Relaxed structures from a DFT study of interstitial C in In4AsP3 (P-43m)

They can include metastable forms and reference structures, such as a clean host or a free molecule. Learned potentials proposed many of the starting structures, and made any amorphous part.

A periodic cell (As6CIn24P18, charge +2), relaxed in r2SCAN+rVV10:
49
Lattice="-5.9341 -5.9341 5.9341 -5.9341 5.9341 5.9341 -5.9341 0 -11.8683" pbc="T T T"
In -7.386 -1.46 -10.368
In -7.496 1.437 -7.268
P -8.677 -2.806 -6.264
As -11.791 -0.041 -5.968
P -8.912 3.051 -5.929
As -6.042 -0.033 -5.75
In -10.321 -4.403 -5.457
In -13.126 -1.742 -4.491
In -10.313 1.492 -4.477
In -4.571 1.592 -4.352
In -7.53 -1.613 -4.29
C -10.374 -4.441 -3.288
P -14.665 -0.149 -3.097
P -3.079 -0.009 -3.034
P -11.751 3.033 -3.047
P -8.979 -0.039 -2.927
P -11.567 -3.286 -2.771
In -13.241 1.463 -1.73
In -4.429 -1.539 -1.502
In -7.479 1.51 -1.527
In -7.414 -4.33 -1.256
In -10.312 -1.469 -1.292
In -10.505 4.386 -1.287
As -5.943 0 -0.057
As -11.966 0.031 0.032
P -8.927 2.935 0.022
P -8.917 -2.928 0.184
In -4.417 1.537 1.37
In -10.377 1.477 1.534
In -7.487 4.405 1.535
In -7.365 -1.444 1.569
In -13.621 -1.268 1.593
P -5.845 -2.994 2.91
P -2.888 0.136 2.86
P -5.951 2.884 2.888
P -12.035 -2.824 2.976
P -8.893 0.013 2.99
P -11.904 2.887 3.028
P -15.184 0.313 3.24
In -7.524 -4.399 4.234
In -4.381 -1.384 4.233
In -10.377 -1.483 4.409
In -7.424 1.494 4.456
As -6.057 5.786 5.585
P -8.849 -2.961 5.847
P -8.851 2.989 5.943
As -11.867 -0.055 5.989
In -10.257 1.445 7.402
In -10.304 -1.609 10.158

A periodic cell (As6CIn24P18, charge +2, atomic moments summing to 1.1 μB), relaxed in r2SCAN+rVV10:
49
Lattice="-5.9341 -5.9341 5.9341 -5.9341 5.9341 5.9341 -5.9341 0 -11.8683" pbc="T T T"
In -7.417 -1.487 -10.348
In -7.501 1.446 -7.333
P -8.706 -2.812 -6.199
As -11.792 -0.042 -5.962
P -8.919 3.031 -5.935
As -6.02 -0.03 -5.824
In -10.343 -4.414 -5.389
In -13.229 -1.663 -4.513
In -10.318 1.492 -4.466
In -7.481 -1.561 -4.296
C -10.382 -4.447 -3.164
P -14.7 -0.117 -3.053
P -3.072 0.007 -3.033
P -11.786 3.001 -3.043
P -8.941 -0.001 -2.933
P -11.572 -3.246 -2.777
In -13.259 1.48 -1.675
In -4.42 -1.522 -1.502
In -7.464 1.522 -1.51
In -10.301 -1.449 -1.356
In -10.473 4.37 -1.359
In -7.404 -4.344 -1.334
As -11.924 0.049 0.033
As -5.949 -0.012 -0.049
P -8.916 2.946 0.024
P -8.908 -2.932 0.128
In -4.445 1.52 1.391
In -10.489 -4.35 1.533
In -13.535 -1.343 1.546
In -10.354 1.496 1.545
In -7.485 4.422 1.532
In -7.388 -1.468 1.555
P -5.86 -2.998 2.913
P -2.927 0.101 2.866
P -5.958 2.897 2.901
P -11.997 -2.846 2.984
P -8.887 0.003 2.992
P -11.874 2.92 3.017
P -15.145 0.285 3.217
In -7.514 -4.406 4.249
In -4.393 -1.416 4.253
In -4.384 4.33 4.251
In -10.369 -1.482 4.42
In -7.428 1.491 4.454
As -6.066 5.778 5.636
P -8.871 -2.991 5.86
P -8.862 2.979 5.939
As -11.871 -0.043 5.976
In -10.277 1.448 7.401

A periodic cell (As6CIn24P18, charge +4), relaxed in r2SCAN+rVV10:
49
Lattice="-5.9341 -5.9341 5.9341 -5.9341 5.9341 5.9341 -5.9341 0 -11.8683" pbc="T T T"
In -7.526 1.605 -7.478
As -5.811 0.221 -6.088
P -8.924 3.008 -5.905
As -11.905 0.038 -5.834
P -8.586 -3.254 -5.502
In -10.711 -4.487 -4.509
In -7.328 -1.152 -4.54
In -10.332 1.54 -4.411
P -11.931 -2.928 -2.999
P -8.876 0.046 -2.986
P -2.998 0.012 -3.008
P -11.9 2.951 -2.976
P -14.862 0.013 -2.931
In -10.22 -1.638 -1.66
In -13.264 1.35 -1.519
In -7.447 1.537 -1.528
In -10.588 4.175 -1.261
In -7.37 -4.5 -1.184
In -4.207 -1.256 -1.236
As -11.692 -0.14 -0.14
P -8.885 -2.945 0.041
As -6.016 0.015 0.021
P -8.862 2.959 0.048
In -13.249 -1.514 1.379
In -10.313 1.368 1.427
In -1.557 -1.535 1.538
In -4.455 1.523 1.492
In -10.364 -4.328 1.57
In -7.481 -1.486 1.555
In -7.429 4.396 1.588
C -13.741 1.895 1.848
P -14.518 0.471 2.628
P -12.315 2.666 2.631
P -5.983 -2.987 2.989
P -11.898 -2.915 2.999
P -8.909 0.014 3.026
P -2.968 0.013 2.964
P -5.931 2.932 2.995
In -4.716 -1.237 4.227
In -7.501 -4.42 4.444
In -10.352 -1.515 4.44
In -7.432 1.517 4.444
In -4.423 4.401 4.407
As -6.056 5.811 5.841
P -8.924 -2.974 5.94
P -8.922 2.914 5.965
As -11.781 -0.094 6.073
In -7.525 -1.491 7.442
In -10.369 1.53 7.514

A periodic cell (As6CIn24P18), relaxed in r2SCAN+rVV10:
49
Lattice="-5.9341 -5.9341 5.9341 -5.9341 5.9341 5.9341 -5.9341 0 -11.8683" pbc="T T T"
In -7.38 -1.457 -10.36
In -7.44 1.548 -7.37
P -8.727 -2.773 -6.282
As -11.822 -0.071 -5.943
P -8.907 3.038 -5.895
As -6.089 -0.06 -5.817
In -10.334 -4.383 -5.401
In -10.325 1.486 -4.476
In -13.092 -1.819 -4.406
In -4.6 1.573 -4.439
In -7.553 -1.605 -4.287
C -10.255 -4.358 -3.288
P -14.639 -0.167 -3.073
P -3.094 0.003 -3.054
P -11.781 3.004 -3.036
P -8.967 -0.004 -2.904
P -11.485 -3.258 -2.749
In -13.258 1.486 -1.674
In -4.435 -1.531 -1.505
In -7.47 1.532 -1.519
In -10.444 4.408 -1.366
In -7.448 -4.417 -1.335
In -10.383 -1.441 -1.339
As -5.96 -0.013 -0.048
P -8.934 2.928 0.044
P -8.925 -2.931 0.123
As -11.986 0.05 0.087
In -4.412 1.519 1.356
In -7.483 4.401 1.537
In -7.414 -1.487 1.552
In -10.389 1.493 1.555
In -13.669 -1.249 1.655
P -5.847 -2.999 2.896
P -2.899 0.136 2.854
P -5.937 2.874 2.893
P -12.019 -2.826 2.964
P -8.897 0.005 2.999
P -11.908 2.908 3.044
P -15.177 0.303 3.26
In -7.518 -4.419 4.225
In -4.402 -1.36 4.216
In -4.348 4.307 4.248
In -10.372 -1.499 4.427
In -7.415 1.48 4.46
As -6.041 5.781 5.579
P -8.83 -2.975 5.852
P -8.85 2.988 5.938
As -11.847 -0.05 6.008
In -10.231 1.423 7.417

A periodic cell (As6CIn24P18, charge -2), relaxed in r2SCAN+rVV10:
49
Lattice="-5.9341 -5.9341 5.9341 -5.9341 5.9341 5.9341 -5.9341 0 -11.8683" pbc="T T T"
In -7.417 -1.424 -10.327
In -7.429 1.777 -7.683
P -8.817 -2.705 -6.217
As -6.113 0.036 -5.99
P -8.901 3.049 -5.95
As -11.979 -0.074 -5.804
In -10.386 -4.395 -5.369
In -10.349 1.515 -4.531
In -7.505 -1.474 -4.366
In -13.073 -1.819 -3.886
C -9.898 -4.983 -3.325
P -3.076 0.028 -3.056
P -11.069 -3.818 -2.976
P -8.975 0.045 -2.954
P -11.787 3.025 -3.024
P -5.999 -2.979 -2.931
In -10.665 -1.526 -1.745
In -13.335 1.583 -1.61
In -4.462 -1.488 -1.528
In -7.484 1.52 -1.531
In -7.42 -4.367 -1.302
In -10.422 4.349 -1.309
P -9.027 -2.851 -0.031
As -5.986 0.005 -0.032
As -11.938 0.057 0.007
P -8.9 2.892 0.115
In -10.468 -4.413 1.395
In -4.416 1.552 1.355
In -7.54 -1.464 1.494
In -13.402 -1.46 1.563
In -10.418 1.473 1.57
In -7.444 4.417 1.573
P -5.985 -2.882 2.927
P -2.993 0.114 2.882
P -5.923 2.893 2.942
P -11.873 -2.95 2.979
P -8.929 0.032 3.029
P -14.709 -0.148 3.34
In -7.618 -4.31 4.301
In -4.529 -1.278 4.321
In -10.355 -1.504 4.485
In -7.427 1.502 4.505
As -6.15 5.829 5.585
P -8.899 3.039 5.939
P -8.816 -2.851 5.989
As -11.823 0.003 6.053
In -10.334 1.585 7.488
P -8.866 0.069 8.848
In -10.311 -1.508 10.219

A periodic cell (As6CIn24P18, charge -1, atomic moments summing to 0.5 μB), relaxed in r2SCAN+rVV10:
49
Lattice="-5.9341 -5.9341 5.9341 -5.9341 5.9341 5.9341 -5.9341 0 -11.8683" pbc="T T T"
In -7.535 1.403 -7.704
In -10.375 -1.598 -7.381
As -5.956 0.036 -6.069
P -8.913 2.854 -6.001
P -8.941 -3.037 -5.86
As -11.891 -0.13 -5.853
In -7.402 -1.499 -4.513
In -10.39 1.48 -4.421
In -10.617 -4.31 -4.278
C -12.29 -3.289 -3.248
P -14.761 -0.086 -3.01
P -3.003 -0.033 -3.047
P -8.745 0.102 -3.028
P -5.928 -2.883 -2.931
P -11.878 2.945 -2.946
P -12.136 -2.051 -1.977
In -7.339 1.596 -1.561
In -16.25 -1.512 -1.502
In -4.399 -1.481 -1.472
In -13.357 1.44 -1.47
In -10.32 4.435 -1.55
In -9.968 -1.217 -1.278
P -8.77 -3.008 0.045
As -5.962 0 -0.014
P -8.848 2.987 -0.035
As -11.747 0.176 0.156
In -13.381 -1.496 1.338
In -10.393 -4.414 1.426
In -4.471 1.479 1.498
In -7.398 4.421 1.481
In -7.358 -1.553 1.554
In -10.272 1.653 1.624
P -11.842 -2.888 2.867
P -3.094 -0.164 2.885
P -14.871 0.02 2.871
P -5.912 -3.053 3.001
P -8.825 0.013 2.958
P -5.92 2.958 2.985
In -7.468 -4.529 4.382
In -10.351 -1.474 4.352
In -13.363 1.471 4.351
In -7.371 1.448 4.471
P -9.008 -3.072 5.801
As -11.837 0.003 5.9
P -8.891 2.916 5.91
As -5.93 5.906 5.927
In -7.502 -1.799 7.374
In -7.429 4.368 7.402
In -10.313 1.455 7.466

A periodic cell (As6CIn24P18, charge +1, atomic moments summing to 0.5 μB), relaxed in r2SCAN+rVV10:
49
Lattice="-5.9341 -5.9341 5.9341 -5.9341 5.9341 5.9341 -5.9341 0 -11.8683" pbc="T T T"
In -7.379 -1.459 -10.367
In -7.471 1.482 -7.314
P -8.703 -2.802 -6.249
As -11.797 -0.053 -5.958
P -8.908 3.044 -5.914
As -6.057 -0.047 -5.785
In -10.339 -4.41 -5.426
In -13.107 -1.766 -4.452
In -10.316 1.491 -4.473
In -4.584 1.588 -4.394
In -7.524 -1.594 -4.286
C -10.37 -4.442 -3.283
P -14.654 -0.151 -3.085
P -3.083 0.004 -3.044
P -11.768 3.016 -3.039
P -8.969 -0.02 -2.913
P -11.558 -3.27 -2.748
In -13.247 1.473 -1.692
In -4.425 -1.531 -1.504
In -7.474 1.523 -1.519
In -7.445 -4.37 -1.31
In -10.35 -1.472 -1.331
In -10.466 4.403 -1.338
As -5.948 -0.006 -0.053
P -8.93 2.938 0.033
As -11.96 0.036 0.054
P -8.917 -2.925 0.157
In -4.414 1.524 1.367
In -10.381 1.49 1.545
In -7.482 4.41 1.531
In -7.39 -1.461 1.56
In -13.637 -1.255 1.615
P -5.844 -2.993 2.902
P -2.894 0.126 2.861
P -5.944 2.881 2.886
P -12.028 -2.823 2.971
P -8.893 0.014 2.997
P -11.9 2.903 3.041
P -15.174 0.303 3.254
In -7.522 -4.398 4.228
In -4.383 -1.384 4.233
In -4.354 4.314 4.231
In -10.375 -1.488 4.419
In -7.416 1.49 4.458
As -6.056 5.777 5.57
P -8.841 -2.963 5.856
P -8.85 2.988 5.942
As -11.864 -0.043 5.989
In -10.249 1.434 7.406

A periodic cell (As6CIn24P18, charge +3, atomic moments summing to 0.5 μB), relaxed in r2SCAN+rVV10:
49
Lattice="-5.9341 -5.9341 5.9341 -5.9341 5.9341 5.9341 -5.9341 0 -11.8683" pbc="T T T"
P -8.9 -0.011 -8.9
In -7.518 1.595 -7.486
As -5.813 0.214 -6.084
P -8.905 3.002 -5.915
As -11.895 0.03 -5.836
P -8.578 -3.237 -5.518
In -10.676 -4.467 -4.503
In -7.344 -1.151 -4.53
In -10.324 1.548 -4.417
P -11.931 -2.927 -2.995
P -3.008 -0.015 -3.019
P -8.89 0.054 -2.975
P -11.891 2.951 -2.987
P -14.844 0.009 -2.932
In -10.252 -1.609 -1.624
In -13.301 1.404 -1.487
In -7.442 1.536 -1.533
In -4.25 -1.308 -1.281
In -10.572 4.189 -1.281
In -7.382 -4.475 -1.207
As -11.716 -0.107 -0.115
As -6.011 0 0.017
P -8.863 2.948 0.034
P -8.886 -2.936 0.053
In -13.289 -1.477 1.42
In -1.546 -1.538 1.521
In -10.351 1.421 1.474
In -4.449 1.502 1.491
In -10.361 -4.33 1.561
In -7.477 -1.488 1.567
In -7.427 4.386 1.565
C -13.747 1.936 1.867
P -14.508 0.481 2.623
P -12.299 2.695 2.643
P -5.974 -3.007 2.989
P -11.894 -2.923 2.985
P -8.908 0.012 3.018
P -5.927 2.925 2.988
In -4.685 -1.287 4.264
In -7.506 -4.449 4.436
In -10.352 -1.523 4.435
In -7.427 1.499 4.439
In -4.413 4.398 4.404
As -6.036 5.823 5.847
P -8.919 -2.987 5.938
P -8.924 2.905 5.955
As -11.794 -0.088 6.051
In -7.518 -1.498 7.445
In -10.361 1.501 7.508

A periodic cell (As6CIn24P18, charge +4), relaxed in r2SCAN+rVV10:
49
Lattice="-5.9341 -5.9341 5.9341 -5.9341 5.9341 5.9341 -5.9341 0 -11.8683" pbc="T T T"
In -7.437 1.578 -7.401
C -10.215 -3.24 -7.216
P -9.041 -3.162 -6.056
As -5.944 0.019 -5.965
P -8.934 2.957 -5.913
In -4.498 1.505 -4.353
In -10.379 1.567 -4.381
In -10.531 -4.678 -4.265
In -7.318 -1.242 -4.221
P -11.847 -2.989 -2.967
P -6.024 -2.981 -2.967
P -14.796 -0.167 -2.989
P -3.027 -0.038 -2.967
P -9 0.025 -2.903
P -5.998 2.947 -2.928
P -11.896 2.972 -2.904
In -13.239 1.267 -1.651
In -7.487 -4.401 -1.472
In -10.414 -1.532 -1.483
In -4.5 -1.541 -1.516
In -7.481 1.511 -1.458
In -10.363 4.392 -1.451
P -8.983 -3.014 0.034
As -5.938 -0.024 0.026
P -8.934 2.947 0.042
As -11.897 -0.061 0.083
In -7.812 -1.208 1.282
In -13.43 -1.56 1.547
In -10.428 1.546 1.51
In -4.491 1.592 1.463
In -7.492 4.399 1.535
P -2.86 0.16 2.829
P -14.822 -0.044 3.037
P -9.012 0.062 3.046
P -5.976 2.964 2.971
P -5.463 -3.257 3.482
In -4.525 -0.798 4.322
In -10.48 -1.486 4.428
In -7.5 1.576 4.427
In -4.439 4.358 4.418
In -7.631 -4.657 4.635
P -8.968 -2.943 5.868
P -8.982 2.974 5.945
As -11.961 0.009 5.979
As -5.975 5.77 5.973
As -6.086 0.108 6.066
In -10.195 1.292 7.345
In -7.438 -1.671 7.401
In -7.509 4.307 7.491

A periodic cell (As6CIn24P18, charge +3, atomic moments summing to 0.5 μB), relaxed in r2SCAN+rVV10:
49
Lattice="-5.9341 -5.9341 5.9341 -5.9341 5.9341 5.9341 -5.9341 0 -11.8683" pbc="T T T"
In -7.424 -1.488 -10.361
In -7.535 1.391 -7.286
P -8.696 -2.826 -6.202
As -11.778 -0.024 -5.98
P -8.93 3.031 -5.956
As -6.006 -0.016 -5.786
In -10.332 -4.423 -5.386
In -10.32 1.497 -4.461
In -7.491 -1.581 -4.3
C -10.384 -4.453 -3.11
P -14.719 -0.102 -3.058
P -3.062 -0.005 -3.025
P -11.775 3.022 -3.049
P -8.949 -0.018 -2.947
P -11.566 -3.264 -2.806
In -13.259 1.48 -1.703
In -4.417 -1.529 -1.503
In -7.469 1.506 -1.514
In -7.368 -4.301 -1.274
In -10.26 -1.438 -1.311
In -10.514 4.35 -1.303
As -5.944 -0.011 -0.057
As -11.921 0.057 0.011
P -8.913 2.942 0.015
P -8.905 -2.934 0.158
In -4.45 1.525 1.391
In -13.495 -1.384 1.494
In -10.348 1.49 1.544
In -7.487 4.418 1.529
In -10.471 -4.349 1.574
In -7.365 -1.448 1.565
P -5.863 -2.996 2.92
P -2.922 0.102 2.86
P -5.962 2.898 2.892
P -12.004 -2.856 2.987
P -8.886 0.004 2.988
P -11.878 2.911 3.008
P -15.143 0.297 3.198
In -4.402 4.339 4.237
In -7.51 -4.408 4.253
In -4.386 -1.424 4.255
In -10.376 -1.478 4.404
In -7.431 1.499 4.445
As -6.065 5.784 5.644
P -8.888 -2.992 5.843
P -8.862 2.977 5.935
As -11.87 -0.053 5.976
In -7.353 -1.597 7.286
In -10.289 1.466 7.397

A periodic cell (As6CIn24P18, charge +2), relaxed in r2SCAN+rVV10:
49
Lattice="-5.9341 -5.9341 5.9341 -5.9341 5.9341 5.9341 -5.9341 0 -11.8683" pbc="T T T"
In -7.384 1.467 -7.49
As -5.881 -0.057 -5.978
P -8.807 2.946 -5.986
P -8.948 -2.996 -5.907
As -11.829 0.004 -5.91
In -13.328 -1.557 -4.462
In -7.365 -1.593 -4.457
In -10.149 1.412 -4.493
In -10.381 -4.469 -4.389
C -11.335 2.706 -3.16
P -11.844 -2.988 -2.978
P -8.786 -0.084 -2.993
P -2.926 -0.03 -3
P -5.866 2.915 -2.987
P -12.46 3.551 -2.414
In -10.284 -1.565 -1.565
In -4.411 -1.529 -1.582
In -7.343 1.44 -1.543
In -10.026 4.522 -1.384
In -13.632 1.172 -1.259
As -17.732 -0.013 -0.062
P -8.857 -3.014 -0.042
As -11.758 -0.059 -0.025
As -5.881 -0.062 -0.024
P -8.79 2.866 0.003
In -1.804 -1.246 1.167
In -4.452 1.532 1.449
In -10.303 -4.455 1.477
In -13.267 -1.577 1.482
In -7.418 -1.543 1.466
In -10.301 1.467 1.506
In -7.388 4.417 1.497
P -5.917 -2.982 2.936
P -14.73 -0.018 2.883
P -8.853 -0.048 2.942
P -11.813 2.906 2.93
P -5.933 2.931 2.944
P -3.024 0.035 2.953
In -7.415 -4.431 4.376
In -10.306 -1.54 4.401
In -4.451 -1.526 4.41
In -7.397 1.45 4.392
In -13.301 1.482 4.414
In -4.414 4.331 4.391
P -8.858 -2.999 5.908
As -11.82 -0.046 5.902
P -8.918 2.886 5.863
In -10.373 1.489 7.426
P -8.917 -0.076 8.835

A periodic cell (As6CIn24P18, charge +2), relaxed in r2SCAN+rVV10:
49
Lattice="-5.9341 -5.9341 5.9341 -5.9341 5.9341 5.9341 -5.9341 0 -11.8683" pbc="T T T"
In -7.696 1.213 -7.217
P -8.871 -2.977 -5.951
As -11.818 0.013 -5.975
As -5.865 -0.034 -5.934
P -8.961 2.961 -5.898
In -10.248 -4.524 -4.482
In -7.381 -1.561 -4.439
In -10.412 1.508 -4.37
C -11.486 -3.257 -3.166
P -8.823 0.02 -3.037
P -2.955 -0.019 -2.98
P -11.882 2.98 -2.953
P -12.481 -2.321 -2.347
In -4.399 -1.508 -1.507
In -13.359 1.503 -1.526
In -7.398 1.522 -1.51
In -10.317 4.402 -1.537
In -10.022 -1.313 -1.305
P -8.824 -3.036 0.027
As -11.848 0.006 0.006
As -5.925 -0.016 -0.019
As -0.01 0 0.005
P -8.888 2.95 -0.02
In -10.343 -4.435 1.525
In -13.339 -1.549 1.497
In -7.41 -1.493 1.521
In -10.332 1.531 1.522
In -4.476 1.515 1.502
In -7.447 4.421 1.486
P -11.848 -2.987 2.943
P -3.015 -0.048 2.909
P -5.953 -2.979 2.963
P -14.775 -0.044 2.959
P -8.891 -0.003 2.952
P -11.84 2.958 2.98
P -5.945 2.977 2.952
In -7.435 -4.45 4.4
In -4.436 -1.571 4.407
In -10.373 -1.502 4.373
In -13.318 1.47 4.407
In -7.437 1.518 4.392
In -4.463 4.423 4.417
P -8.948 -3.02 5.882
As -11.85 -0.032 5.925
P -8.886 2.951 5.92
In -7.738 -1.242 7.131
In -10.409 1.548 7.4
In -7.433 4.396 7.42
P -8.972 0.054 8.903

A periodic cell (As6CIn24P18), relaxed in r2SCAN+rVV10:
49
Lattice="-5.9341 -5.9341 5.9341 -5.9341 5.9341 5.9341 -5.9341 0 -11.8683" pbc="T T T"
P -8.957 -0.048 -8.831
In -7.487 1.444 -7.382
P -8.943 -2.956 -5.87
As -5.962 -0.063 -5.912
P -8.974 2.927 -5.92
As -11.979 -0.121 -5.799
In -10.435 -4.42 -4.426
In -7.471 -1.526 -4.368
In -10.433 1.454 -4.424
In -13.475 -1.507 -4.051
P -3.039 -0.206 -3.136
P -6.004 2.881 -3.054
P -11.91 2.949 -2.96
P -8.938 -0.022 -2.947
P -11.855 -3.023 -2.83
P -14.929 0.083 -2.784
In -4.449 -1.572 -1.5
In -7.439 1.428 -1.511
In -10.395 4.41 -1.533
In -10.338 -1.533 -1.443
In -13.394 1.56 -1.421
P -8.918 2.916 -0.08
P -8.846 -2.987 0.029
As -11.893 -0.022 0.016
As -0.135 0.036 0.007
As -5.82 0.055 0.009
In -7.407 4.268 1.438
In -10.358 -4.467 1.454
In -13.449 -1.527 1.48
In -7.353 -1.49 1.49
In -1.569 -1.519 1.548
In -10.381 1.527 1.463
In -4.274 1.59 1.527
P -5.856 -3.026 2.877
P -8.876 0.043 2.873
P -14.883 -0.012 2.952
P -11.893 2.917 2.982
P -5.924 2.906 2.991
In -7.458 -4.651 4.083
In -10.485 -1.46 4.162
In -13.387 1.441 4.437
In -4.517 -1.545 4.489
In -7.406 1.42 4.457
In -4.533 4.424 4.507
P -8.259 -2.468 5.076
As -11.836 -0.091 5.914
P -8.865 2.936 5.903
C -8.831 -2.852 6.635
In -10.292 1.453 7.378

A periodic cell (As6CIn24P18), relaxed in r2SCAN+rVV10:
49
Lattice="-5.9341 -5.9341 5.9341 -5.9341 5.9341 5.9341 -5.9341 0 -11.8683" pbc="T T T"
P -8.987 -0.103 -8.764
In -7.495 1.549 -7.479
As -5.977 0.012 -6.012
P -8.939 2.998 -5.948
P -8.934 -2.921 -5.829
In -10.406 1.526 -4.456
In -10.457 -4.393 -4.422
In -7.446 -1.435 -4.415
In -13.474 -1.172 -4.061
P -3.011 -0.142 -3.238
P -8.913 0.053 -2.987
P -11.893 3.018 -3
P -11.872 -2.889 -2.915
P -14.993 0.264 -2.749
In -4.383 -1.53 -1.607
In -7.4 1.566 -1.623
In -10.361 4.457 -1.559
In -10.295 -1.498 -1.495
In -13.358 1.668 -1.42
As -5.873 0.038 -0.133
P -8.891 2.956 -0.12
P -8.819 -2.985 -0.044
As -11.859 0.028 -0.046
In -7.368 4.373 1.319
In -10.384 -4.415 1.388
In -7.397 -1.441 1.403
In -10.355 1.553 1.433
In -13.383 -1.467 1.461
In -1.575 -1.452 1.515
In -4.541 1.333 1.662
P -8.837 0.086 2.843
P -11.817 -2.916 2.871
P -5.984 -2.932 2.905
P -14.861 0.024 2.916
P -11.872 2.975 2.911
P -5.923 3.02 2.945
In -7.583 -4.535 4.104
In -10.132 -1.559 4.285
In -13.316 1.456 4.367
In -7.437 1.549 4.397
In -4.549 -1.591 4.548
In -4.51 4.497 4.51
C -8.874 -3.112 5.182
As -11.72 -0.066 5.817
As -6.094 -5.834 5.901
P -8.906 2.997 5.9
As -6.05 0.006 5.985
P -8.342 -3.294 6.774
In -10.407 1.566 7.387

A periodic cell (As6CIn24P18, atomic moments summing to 1 μB), relaxed in r2SCAN+rVV10:
49
Lattice="-5.9341 -5.9341 5.9341 -5.9341 5.9341 5.9341 -5.9341 0 -11.8683" pbc="T T T"
P -8.934 -0.092 -8.768
In -7.484 1.534 -7.427
In -10.382 -1.602 -7.348
As -5.961 -0.005 -5.973
P -8.974 3.008 -5.97
P -8.9 -2.982 -5.849
In -10.388 1.519 -4.452
In -10.435 -4.403 -4.403
In -7.435 -1.479 -4.409
In -13.233 -1.334 -4.14
P -2.99 -0.07 -3.134
P -5.925 -2.944 -2.969
P -8.908 0.025 -2.983
P -11.901 3.006 -3.024
P -14.892 0.085 -2.887
P -11.789 -2.938 -2.814
In -7.426 1.558 -1.593
In -10.386 4.443 -1.563
In -4.397 -1.481 -1.541
In -13.381 1.592 -1.497
In -10.26 -1.482 -1.424
As -5.87 0.1 -0.071
P -8.914 2.973 -0.096
P -8.806 -2.978 0.014
As -11.863 0.045 -0.034
In -10.376 -4.421 1.428
In -13.436 -1.447 1.418
In -7.358 -1.429 1.435
In -7.423 4.391 1.382
In -1.547 -1.433 1.48
In -10.366 1.572 1.458
In -4.537 1.403 1.757
P -11.93 -2.945 2.803
P -5.862 -2.925 2.858
P -14.862 0.02 2.938
P -8.872 0.063 2.852
P -6.012 3.014 3.009
In -7.515 -4.369 4.095
In -10.337 -1.538 4.175
In -13.335 1.473 4.399
In -7.498 1.512 4.427
In -4.532 4.507 4.472
C -8.977 -2.986 5.008
As -11.776 -0.081 5.839
As -6.078 -5.776 5.876
As -5.975 -0.008 5.928
P -8.906 2.999 5.917
P -8.57 -3.235 6.634
In -10.343 1.491 7.366

A periodic cell (As6CIn24P18, charge -1, atomic moments summing to 0.5 μB), relaxed in r2SCAN+rVV10:
49
Lattice="-5.9341 -5.9341 5.9341 -5.9341 5.9341 5.9341 -5.9341 0 -11.8683" pbc="T T T"
In -7.506 -1.384 -10.035
P -9.019 0.135 -8.757
In -7.462 1.609 -7.406
In -10.443 4.323 -7.305
P -8.975 -2.967 -5.964
As -5.948 0.032 -5.959
P -8.933 2.945 -5.819
In -10.427 -4.443 -4.456
In -7.504 -1.482 -4.495
In -10.504 1.524 -4.398
P -5.956 -2.932 -3.093
P -2.945 0.042 -3.062
P -11.919 -2.93 -3.019
P -8.953 0.008 -3.005
P -14.933 -0.115 -2.808
P -11.824 3.015 -2.81
In -7.402 -4.401 -1.602
In -4.286 -1.618 -1.643
In -10.384 -1.512 -1.554
In -7.41 1.447 -1.543
In -13.432 1.505 -1.522
In -10.277 4.436 -1.424
P -8.915 -3.006 -0.107
As -5.832 -0.1 -0.1
As -11.911 -0.025 -0.045
P -8.799 2.953 0.011
As -0.126 -0.054 0.06
In -7.422 -1.579 1.359
In -10.398 1.513 1.412
In -4.43 1.503 1.429
In -7.353 4.52 1.434
In -10.372 -4.391 1.474
In -13.39 -1.486 1.532
P -8.958 -0.126 2.733
P -5.871 3.012 2.845
P -11.871 -2.956 2.968
P -6.017 -2.915 3.016
P -14.854 0.022 2.957
In -7.546 1.515 4.003
In -7.476 -4.439 4.424
In -10.336 -1.487 4.395
In -4.556 -1.433 4.523
C -8.86 2.863 5.064
P -8.907 -2.952 5.907
As -11.776 0.114 5.882
As -6.134 0.148 5.87
P -8.347 2.491 6.69
In -7.526 -1.426 7.437
In -10.411 1.499 7.671

A periodic cell (As6CIn24P18, charge +2), relaxed in r2SCAN+rVV10:
49
Lattice="-5.9341 -5.9341 5.9341 -5.9341 5.9341 5.9341 -5.9341 0 -11.8683" pbc="T T T"
P -8.904 -0.043 -8.848
In -10.339 -1.587 -7.395
In -7.484 1.561 -7.43
As -5.974 0.003 -6.001
P -8.93 3.024 -5.955
P -8.876 -2.969 -5.894
In -10.345 1.55 -4.451
In -10.358 -4.411 -4.433
In -7.427 -1.467 -4.424
In -13.024 -1.139 -4.097
P -3.014 -0.014 -3.065
P -5.935 -2.953 -2.991
P -8.911 0.024 -2.994
P -11.884 2.993 -3.02
P -11.798 -2.961 -2.894
In -4.417 -1.512 -1.556
In -7.491 1.586 -1.573
In -10.387 4.449 -1.561
In -10.265 -1.491 -1.458
In -13.356 1.574 -1.502
As -5.973 0.019 -0.122
P -8.934 3.001 -0.051
P -8.857 -3.017 -0.014
As -11.852 0.02 -0.049
In -10.406 -4.434 1.42
In -7.441 -1.496 1.42
In -13.397 -1.44 1.446
In -7.45 4.443 1.407
In -1.514 -1.477 1.471
In -10.384 1.553 1.452
In -4.783 1.2 1.8
P -11.921 -2.971 2.843
P -5.899 -2.913 2.888
P -14.846 0.012 2.94
P -8.867 0.051 2.859
P -6 3.034 2.987
In -7.431 -4.433 4.177
In -10.394 -1.477 4.155
In -13.343 1.482 4.381
In -7.525 1.538 4.424
C -8.983 -2.91 5.183
As -6.007 -5.832 5.904
As -11.797 -0.059 5.851
As -5.904 0.054 5.851
P -8.925 3.008 5.925
P -8.582 -3.258 6.7
In -10.366 1.499 7.368
P -8.949 0.063 8.938
In -10.403 -1.462 10.392
